Relaxed structures: Cu3P2O8

In Cu3P2O8, one P atom in 4 (site 1 of 2) was replaced by As or Sn. All runs used one cell of 26 atoms, in which the atoms and the lattice relaxed.

Cu3P2O8 (R3), spin-polarized, not the ground state, relaxed in r2SCAN+D3(BJ):
{"group": "R3", "cell": {"a": 7.508, "c": 9.27}, "sites": [["Cu", "9b", 0.0026, 0.7454, 0.0012], ["O", "3a", 0, 0, 0.4163], ["O", "3a", 0, 0, 0.9273], ["O", "9b", 0.195, 0.7487, 0.8572], ["O", "9b", 0.2062, 0.7646, 0.3738], ["P", "3a", 0, 0, 0.2577], ["P", "3a", 0, 0, 0.7489]]}

Cu3P2O8 (R3), spin-polarized, not the ground state, relaxed in HSE06:
{"group": "R3", "cell": {"a": 7.611, "c": 9.449}, "sites": [["Cu", "9b", 0.0045, 0.7428, 0.0009], ["O", "3a", 0, 0, 0.4087], ["O", "3a", 0, 0, 0.9277], ["O", "9b", 0.1861, 0.7344, 0.8554], ["O", "9b", 0.204, 0.7579, 0.3781], ["P", "3a", 0, 0, 0.2534], ["P", "3a", 0, 0, 0.7538]]}

As substituting for P (site 1 of 2) in Cu3P2O8 (R3), 1 in 4, spin-polarized, not the ground state, relaxed in r2SCAN:
{"group": "R3", "cell": {"a": 7.62, "c": 18.669}, "sites": [["As", "3a", 0, 0, 0.632], ["Cu", "9b", 0.0101, 0.2559, 0.999], ["Cu", "9b", 0.0748, 0.4051, 0.1664], ["O", "3a", 0, 0, 0.207], ["O", "3a", 0, 0, 0.4643], ["O", "3a", 0, 0, 0.7183], ["O", "3a", 0, 0, 0.9624], ["O", "9b", 0.0808, 0.2178, 0.0951], ["O", "9b", 0.0852, 0.236, 0.594], ["O", "9b", 0.0883, 0.2208, 0.3544], ["O", "9b", 0.0965, 0.2223, 0.8528], ["P", "3a", 0, 0, 0.1282], ["P", "3a", 0, 0, 0.3761], ["P", "3a", 0, 0, 0.8731]]}

As substituting for P (site 1 of 2) in Cu3P2O8 (R3), 1 in 4, spin-polarized, not the ground state, relaxed in PBEsol:
{"group": "R3", "cell": {"a": 7.621, "c": 18.638}, "sites": [["As", "3a", 0, 0, 0.3677], ["Cu", "9b", 0.0036, 0.2603, 0.5001], ["Cu", "9b", 0.0883, 0.4126, 0.6674], ["O", "3a", 0, 0, 0.0373], ["O", "3a", 0, 0, 0.2807], ["O", "3a", 0, 0, 0.5352], ["O", "3a", 0, 0, 0.7922], ["O", "9b", 0.1832, 0.4281, 0.0728], ["O", "9b", 0.1972, 0.4471, 0.5714], ["O", "9b", 0.1993, 0.4447, 0.3127], ["O", "9b", 0.206, 0.4432, 0.8144], ["P", "3a", 0, 0, 0.1274], ["P", "3a", 0, 0, 0.6243], ["P", "3a", 0, 0, 0.8716]]}

As substituting for P (site 1 of 2) in Cu3P2O8 (R3), 1 in 4, spin-polarized, not the ground state, relaxed in r2SCAN+D3(BJ):
{"group": "R3", "cell": {"a": 7.571, "c": 18.543}, "sites": [["As", "3a", 0, 0, 0.3673], ["Cu", "9b", 0.0027, 0.2606, 0.5002], ["Cu", "9b", 0.0882, 0.4108, 0.6678], ["O", "3a", 0, 0, 0.0376], ["O", "3a", 0, 0, 0.2805], ["O", "3a", 0, 0, 0.5358], ["O", "3a", 0, 0, 0.7919], ["O", "9b", 0.1854, 0.4292, 0.0725], ["O", "9b", 0.1989, 0.4473, 0.5714], ["O", "9b", 0.2022, 0.4441, 0.3129], ["O", "9b", 0.2084, 0.4427, 0.8142], ["P", "3a", 0, 0, 0.1275], ["P", "3a", 0, 0, 0.6246], ["P", "3a", 0, 0, 0.8713]]}

As substituting for P (site 1 of 2) in Cu3P2O8 (R3), 1 in 4, spin-polarized, not the ground state, relaxed in HSE06:
{"group": "R3", "cell": {"a": 7.688, "c": 18.836}, "sites": [["As", "3a", 0, 0, 0.3694], ["Cu", "9b", 0.0037, 0.2648, 0.5005], ["Cu", "9b", 0.0849, 0.4092, 0.6678], ["O", "3a", 0, 0, 0.0375], ["O", "3a", 0, 0, 0.284], ["O", "3a", 0, 0, 0.5356], ["O", "3a", 0, 0, 0.795], ["O", "9b", 0.1769, 0.4353, 0.073], ["O", "9b", 0.1908, 0.4528, 0.5721], ["O", "9b", 0.1991, 0.4492, 0.3109], ["O", "9b", 0.2066, 0.4475, 0.8126], ["P", "3a", 0, 0, 0.1255], ["P", "3a", 0, 0, 0.6225], ["P", "3a", 0, 0, 0.8729]]}

Sn substituting for P (site 1 of 2) in Cu3P2O8 (R3), 1 in 4, spin-polarized, not the ground state, relaxed in r2SCAN:
{"group": "R3", "cell": {"a": 7.638, "c": 18.882}, "sites": [["Cu", "9b", 0.0113, 0.277, 0.496], ["Cu", "9b", 0.1153, 0.4166, 0.6651], ["O", "3a", 0, 0, 0.0232], ["O", "3a", 0, 0, 0.267], ["O", "3a", 0, 0, 0.53], ["O", "3a", 0, 0, 0.7918], ["O", "9b", 0.1494, 0.3957, 0.0703], ["O", "9b", 0.1913, 0.4487, 0.3071], ["O", "9b", 0.2086, 0.4464, 0.5681], ["O", "9b", 0.2181, 0.4458, 0.8274], ["P", "3a", 0, 0, 0.1844], ["P", "3a", 0, 0, 0.6167], ["P", "3a", 0, 0, 0.8701], ["Sn", "3a", 0, 0, 0.3681]]}

Sn substituting for P (site 1 of 2) in Cu3P2O8 (R3), 1 in 4, spin-polarized, not the ground state, relaxed in PBEsol (doubtful):
{"group": "R3", "cell": {"a": 7.635, "c": 18.822}, "sites": [["Cu", "9b", 0.0099, 0.2737, 0.4968], ["Cu", "9b", 0.1123, 0.4149, 0.6662], ["O", "3a", 0, 0, 0.0169], ["O", "3a", 0, 0, 0.266], ["O", "3a", 0, 0, 0.53], ["O", "3a", 0, 0, 0.7923], ["O", "9b", 0.1519, 0.3935, 0.0711], ["O", "9b", 0.1933, 0.4466, 0.3083], ["O", "9b", 0.2044, 0.444, 0.5687], ["O", "9b", 0.2164, 0.4449, 0.8249], ["P", "3a", 0, 0, 0.1828], ["P", "3a", 0, 0, 0.6181], ["P", "3a", 0, 0, 0.8712], ["Sn", "3a", 0, 0, 0.3679]]}

Sn substituting for P (site 1 of 2) in Cu3P2O8 (R3), 1 in 4, spin-polarized, not the ground state, relaxed in r2SCAN+D3(BJ):
{"group": "R3", "cell": {"a": 7.585, "c": 18.793}, "sites": [["Cu", "9b", 0.0114, 0.2763, 0.4959], ["Cu", "9b", 0.1149, 0.4158, 0.6655], ["O", "3a", 0, 0, 0.0237], ["O", "3a", 0, 0, 0.2661], ["O", "3a", 0, 0, 0.5305], ["O", "3a", 0, 0, 0.7914], ["O", "9b", 0.1524, 0.3945, 0.0705], ["O", "9b", 0.1931, 0.4468, 0.308], ["O", "9b", 0.2091, 0.4452, 0.5683], ["O", "9b", 0.2191, 0.4441, 0.8263], ["P", "3a", 0, 0, 0.1832], ["P", "3a", 0, 0, 0.6175], ["P", "3a", 0, 0, 0.87], ["Sn", "3a", 0, 0, 0.3673]]}

Sn substituting for P (site 1 of 2) in Cu3P2O8 (R3), 1 in 4, spin-polarized, not the ground state, relaxed in HSE06:
{"group": "R3", "cell": {"a": 7.72, "c": 19.033}, "sites": [["Cu", "9b", 0.0136, 0.2819, 0.4954], ["Cu", "9b", 0.114, 0.4155, 0.6646], ["O", "3a", 0, 0, 0.0208], ["O", "3a", 0, 0, 0.2686], ["O", "3a", 0, 0, 0.5297], ["O", "3a", 0, 0, 0.7936], ["O", "9b", 0.1438, 0.401, 0.0695], ["O", "9b", 0.1892, 0.4531, 0.3056], ["O", "9b", 0.2066, 0.4492, 0.5681], ["O", "9b", 0.2164, 0.4491, 0.8299], ["P", "3a", 0, 0, 0.1865], ["P", "3a", 0, 0, 0.6148], ["P", "3a", 0, 0, 0.8713], ["Sn", "3a", 0, 0, 0.3687]]}
